Relaxed structures: P63mc AlN(11-20) on Pm-3m K3AuO(110)

3 cells of AlN(11-20) on 2 of K3AuO(110), with [1-100] along [001]; the film is strained by −1.7% and −3.5% in the plane and +2.0% along its normal. The learned potential PET-MAD placed the film on the substrate, for up to three pairs of terminations. DFT then relaxed up to 6 Å on each side of the interface, with the rest of the substrate held and the rest of the film rigid, and the same atoms of each slab alone.

The interface (72 Al, 12 Au, 36 K, 72 N and 12 O atoms), relaxed in r2SCAN+rVV10:
204
Lattice="5.1855 0 0 0 14.6668 0 0 0 56" pbc="T T F"
K 2.588 2.063 7.61
K 2.588 9.396 7.61
O 2.59 0.08 9.004
K 0.002 6.961 8.974
O 2.59 7.414 9.004
K 0.002 14.295 8.974
Au 5.181 3.418 9.248
Au 5.181 10.751 9.248
K 2.59 5.343 10.665
K 2.59 12.677 10.665
K 2.592 1.646 11.054
K 2.592 8.979 11.054
Au 0 0 12.68
K 0 3.667 12.68
O 2.593 3.667 12.68
Au 0 7.333 12.68
K 0 11 12.68
O 2.593 11 12.68
K 2.593 1.833 14.513
K 2.593 5.5 14.513
K 2.593 9.167 14.513
K 2.593 12.833 14.513
K 0 0 16.346
O 2.593 0 16.346
Au 0 3.667 16.346
K 0 7.333 16.346
O 2.593 7.333 16.346
Au 0 11 16.346
K 2.593 1.833 18.18
K 2.593 5.5 18.18
K 2.593 9.167 18.18
K 2.593 12.833 18.18
Au 0 0 20.013
K 0 3.667 20.013
O 2.593 3.667 20.013
Au 0 7.333 20.013
K 0 11 20.013
O 2.593 11 20.013
K 2.593 1.833 21.847
K 2.593 5.5 21.847
K 2.593 9.167 21.847
K 2.593 12.833 21.847
Au 0.058 3.578 23.651
K 0.008 7.342 23.696
O 2.601 7.3 23.739
Au 5.138 10.913 23.661
O 2.599 14.62 23.743
K 0.006 14.665 23.695
K 2.695 5.226 25.335
K 2.506 12.552 25.354
K 2.693 1.649 25.741
K 2.531 8.987 25.745
Au 0.129 7.124 27.161
Au 5.118 14.45 27.15
O 2.861 3.67 27.463
O 2.356 10.979 27.51
K 0.27 3.2 27.663
K 4.948 10.503 27.709
K 2.896 5.797 28.631
K 2.371 13.132 28.632
N 0.898 2.361 30.936
N 4.302 4.803 30.941
N 1.027 7.194 30.944
N 4.439 9.696 30.928
N 1.029 12.142 30.944
N 4.308 14.532 30.947
Al 4.406 3.014 31.038
Al 0.935 10.35 31.019
Al 0.761 0.59 31.087
Al 4.574 7.923 31.077
Al 0.768 5.445 31.165
Al 4.563 12.783 31.165
Al 3.499 0.479 32.496
N 3.515 2.354 32.525
Al 1.748 2.913 32.489
Al 3.507 5.373 32.509
N 3.599 7.251 32.518
Al 1.836 7.814 32.49
N 1.82 9.689 32.515
Al 3.589 10.247 32.482
Al 1.826 12.705 32.511
N 1.738 14.583 32.525
N 1.753 4.786 32.561
N 3.581 12.12 32.56
Al 0.925 0.486 34.126
N 0.949 2.361 34.116
Al 4.363 2.929 34.113
N 4.346 4.81 34.113
Al 0.934 5.375 34.142
N 0.997 7.252 34.108
Al 4.41 7.819 34.122
N 4.386 9.694 34.112
Al 0.973 10.26 34.107
N 0.989 12.141 34.114
Al 4.401 12.706 34.142
N 4.34 14.584 34.112
Al 3.534 0.485 35.7
N 3.553 2.361 35.702
Al 1.782 2.925 35.694
N 1.768 4.802 35.707
Al 3.537 5.371 35.701
N 3.571 7.248 35.698
Al 1.802 7.819 35.698
N 1.782 9.695 35.7
Al 3.554 10.258 35.692
N 3.567 12.134 35.708
Al 1.799 12.703 35.701
N 1.765 14.58 35.7
Al 0.95 0.484 37.283
N 0.968 2.361 37.283
Al 4.386 2.929 37.283
N 4.368 4.804 37.283
Al 0.95 5.373 37.283
N 0.968 7.25 37.283
Al 4.386 7.818 37.283
N 4.368 9.693 37.283
Al 0.95 10.262 37.283
N 0.968 12.139 37.283
Al 4.386 12.707 37.283
N 4.368 14.582 37.283
Al 3.543 0.484 38.864
N 3.56 2.361 38.864
Al 1.793 2.929 38.864
N 1.775 4.804 38.864
Al 3.543 5.373 38.864
N 3.56 7.25 38.864
Al 1.793 7.818 38.864
N 1.775 9.693 38.864
Al 3.543 10.262 38.864
N 3.56 12.139 38.864
Al 1.793 12.707 38.864
N 1.775 14.582 38.864
Al 0.95 0.484 40.446
N 0.968 2.361 40.445
Al 4.386 2.929 40.445
N 4.368 4.804 40.446
Al 0.95 5.373 40.446
N 0.968 7.25 40.445
Al 4.386 7.818 40.445
N 4.368 9.693 40.446
Al 0.95 10.262 40.446
N 0.968 12.139 40.445
Al 4.386 12.707 40.445
N 4.368 14.582 40.446
Al 3.543 0.484 42.027
N 3.56 2.361 42.026
Al 1.793 2.929 42.027
N 1.775 4.804 42.027
Al 3.543 5.373 42.027
N 3.56 7.25 42.026
Al 1.793 7.818 42.027
N 1.775 9.693 42.027
Al 3.543 10.262 42.027
N 3.56 12.139 42.026
Al 1.793 12.707 42.027
N 1.775 14.582 42.027
Al 0.948 0.485 43.603
N 0.967 2.36 43.603
Al 4.387 2.93 43.603
N 4.368 4.804 43.604
Al 0.948 5.374 43.603
N 0.967 7.249 43.603
Al 4.387 7.819 43.603
N 4.368 9.693 43.604
Al 0.948 10.263 43.603
N 0.967 12.138 43.603
Al 4.387 12.707 43.603
N 4.368 14.582 43.604
Al 3.535 0.486 45.168
N 3.568 2.363 45.188
Al 1.798 2.93 45.167
N 1.766 4.807 45.188
Al 3.535 5.375 45.168
N 3.568 7.252 45.188
Al 1.798 7.819 45.167
N 1.766 9.696 45.188
Al 3.535 10.264 45.168
N 3.568 12.141 45.188
Al 1.798 12.708 45.167
N 1.766 14.585 45.188
Al 0.936 0.477 46.799
N 0.969 2.352 46.759
Al 4.397 2.922 46.8
N 4.364 4.797 46.761
Al 0.936 5.366 46.799
N 0.969 7.241 46.759
Al 4.397 7.811 46.8
N 4.364 9.686 46.761
Al 0.936 10.255 46.799
N 0.969 12.13 46.759
Al 4.397 12.7 46.8
N 4.364 14.575 46.761
Al 3.399 0.574 48.175
Al 1.932 3.02 48.175
Al 3.399 5.463 48.175
Al 1.932 7.909 48.175
Al 3.399 10.352 48.175
Al 1.932 12.797 48.175
N 3.577 2.336 48.349
N 1.755 4.782 48.349
N 3.577 7.224 48.349
N 1.755 9.671 48.349
N 3.577 12.113 48.349
N 1.755 14.559 48.349

The strained slab of P63mc AlN(11-20) alone (72 Al and 72 N atoms), relaxed in r2SCAN+rVV10:
144
Lattice="5.1855 0 0 0 14.6668 0 0 0 30.72" pbc="T T F"
N 0.99 2.294 6.647
N 4.349 4.738 6.647
N 0.99 7.183 6.647
N 4.349 9.627 6.647
N 0.99 12.072 6.647
N 4.349 14.516 6.647
Al 0.814 0.528 6.819
Al 4.526 2.973 6.819
Al 0.814 5.417 6.819
Al 4.526 7.862 6.818
Al 0.814 10.306 6.819
Al 4.526 12.751 6.819
Al 3.532 0.43 8.203
N 3.568 2.305 8.245
Al 1.808 2.875 8.202
N 1.772 4.75 8.245
Al 3.532 5.319 8.202
N 3.568 7.194 8.245
Al 1.808 7.764 8.202
N 1.772 9.638 8.245
Al 3.532 10.208 8.203
N 3.568 12.083 8.245
Al 1.808 12.653 8.202
N 1.772 14.527 8.246
Al 0.945 0.44 9.835
N 0.981 2.317 9.818
Al 4.395 2.884 9.835
N 4.359 4.762 9.818
Al 0.945 5.329 9.835
N 0.981 7.206 9.818
Al 4.395 7.773 9.835
N 4.359 9.65 9.818
Al 0.945 10.218 9.835
N 0.981 12.095 9.818
Al 4.395 12.662 9.835
N 4.359 14.539 9.818
Al 3.544 0.439 11.403
N 3.564 2.315 11.408
Al 1.796 2.883 11.403
N 1.775 4.759 11.408
Al 3.544 5.328 11.403
N 3.564 7.204 11.408
Al 1.796 7.772 11.403
N 1.775 9.648 11.408
Al 3.544 10.216 11.403
N 3.564 12.093 11.408
Al 1.796 12.661 11.403
N 1.775 14.537 11.408
Al 0.952 0.441 12.988
N 0.97 2.317 12.987
Al 4.387 2.885 12.987
N 4.37 4.761 12.988
Al 0.952 5.33 12.988
N 0.97 7.206 12.987
Al 4.387 7.774 12.987
N 4.37 9.65 12.988
Al 0.952 10.218 12.988
N 0.97 12.095 12.987
Al 4.387 12.663 12.987
N 4.37 14.539 12.988
Al 3.545 0.441 14.569
N 3.562 2.317 14.568
Al 1.795 2.885 14.569
N 1.777 4.761 14.569
Al 3.545 5.33 14.569
N 3.562 7.206 14.568
Al 1.795 7.774 14.569
N 1.777 9.65 14.569
Al 3.545 10.218 14.569
N 3.562 12.095 14.568
Al 1.795 12.663 14.569
N 1.777 14.539 14.569
N 0.97 2.317 16.15
Al 4.387 2.885 16.15
N 0.97 7.206 16.15
Al 4.387 7.774 16.15
N 0.97 12.095 16.15
Al 4.387 12.663 16.15
Al 0.952 0.441 16.15
N 4.37 4.761 16.15
Al 0.952 5.33 16.15
N 4.37 9.65 16.15
Al 0.952 10.218 16.15
N 4.37 14.539 16.15
Al 3.545 0.441 17.731
N 3.562 2.317 17.731
Al 1.795 2.885 17.731
N 1.777 4.761 17.732
Al 3.545 5.33 17.731
N 3.562 7.206 17.731
Al 1.795 7.774 17.731
N 1.777 9.65 17.732
Al 3.545 10.218 17.731
N 3.562 12.095 17.731
Al 1.795 12.663 17.731
N 1.777 14.539 17.732
Al 0.949 0.442 19.307
N 0.969 2.316 19.307
Al 4.389 2.886 19.307
N 4.37 4.76 19.308
Al 0.949 5.33 19.307
N 0.969 7.205 19.307
Al 4.389 7.775 19.307
N 4.37 9.649 19.308
Al 0.949 10.219 19.307
N 0.969 12.094 19.307
Al 4.389 12.664 19.307
N 4.37 14.538 19.308
Al 3.537 0.442 20.872
N 3.57 2.32 20.893
Al 1.8 2.887 20.872
N 1.767 4.763 20.893
Al 3.537 5.331 20.872
N 3.57 7.208 20.893
Al 1.8 7.775 20.872
N 1.767 9.652 20.893
Al 3.537 10.22 20.872
N 3.57 12.097 20.893
Al 1.8 12.664 20.872
N 1.767 14.541 20.893
Al 0.938 0.433 22.504
N 0.971 2.308 22.464
Al 4.399 2.878 22.505
N 4.366 4.753 22.465
Al 0.938 5.322 22.504
N 0.971 7.197 22.464
Al 4.399 7.767 22.505
N 4.366 9.642 22.465
Al 0.938 10.211 22.504
N 0.971 12.086 22.464
Al 4.399 12.656 22.505
N 4.366 14.531 22.465
Al 3.401 0.53 23.88
Al 1.934 2.976 23.879
Al 3.401 5.419 23.88
Al 1.934 7.865 23.879
Al 3.401 10.308 23.88
Al 1.934 12.754 23.879
N 3.579 2.292 24.054
N 1.757 4.738 24.053
N 3.579 7.181 24.054
N 1.757 9.627 24.053
N 3.579 12.069 24.054
N 1.757 14.516 24.053
